Relaxed structures from a DFT study of a free-standing 1.32 nm thick (111) film of Rh (Fm-3m); 6 atomic layers

They can include metastable forms, forms that only their symmetry keeps from distorting, and reference structures, such as a clean host or a free molecule. Many lattices were held, and may come from another functional.

A film (6 Rh atoms), relaxed in PBEsol:
6
Lattice="2.6902 0 0 1.3451 2.3298 0 0 0 26" pbc="T T F"
Rh 2.69 1.553 7.615
Rh 1.345 0.777 9.743
Rh 0 0 11.904
Rh 2.69 1.553 14.096
Rh 1.345 0.777 16.257
Rh 0 0 18.385

A film (6 Rh atoms), relaxed in r2SCAN:
6
Lattice="2.6902 0 0 1.3451 2.3298 0 0 0 26" pbc="T T F"
Rh 2.69 1.553 7.56
Rh 1.345 0.777 9.713
Rh 0 0 11.891
Rh 2.69 1.553 14.109
Rh 1.345 0.777 16.287
Rh 0 0 18.44

A film (6 Rh atoms, net moment 1.1 μB), relaxed in r2SCAN:
6
Lattice="2.6902 0 0 1.3451 2.3298 0 0 0 26" pbc="T T F"
Rh 2.69 1.553 7.557
Rh 1.345 0.777 9.714
Rh 0 0 11.893
Rh 2.69 1.553 14.107
Rh 1.345 0.777 16.286
Rh 0 0 18.443
